Relaxed crystal structures

ZnInAlS4 (I-4), relaxed in HSE06:
{"group": "I-4", "cell": {"a": 5.555, "c": 10.422}, "sites": [["Zn", "2a", 0, 0, 0], ["In", "2b", 0, 0, 0.5], ["Al", "2c", 0, 0.5, 0.25], ["S", "8g", 0.2342, 0.248, 0.1349]]}

InAl2P3 (Cmc21), relaxed in HSE06:
{"group": "Cmc2_1", "cell": {"a": 11.872, "b": 6.857, "c": 6.5}, "sites": [["In", "4a", 0, 0.1724, 0], ["Al", "8b", 0.1693, 0.3358, 0.5011], ["P", "4a", 0, 0.1852, 0.608], ["P", "8b", 0.1764, 0.343, 0.1348]]}
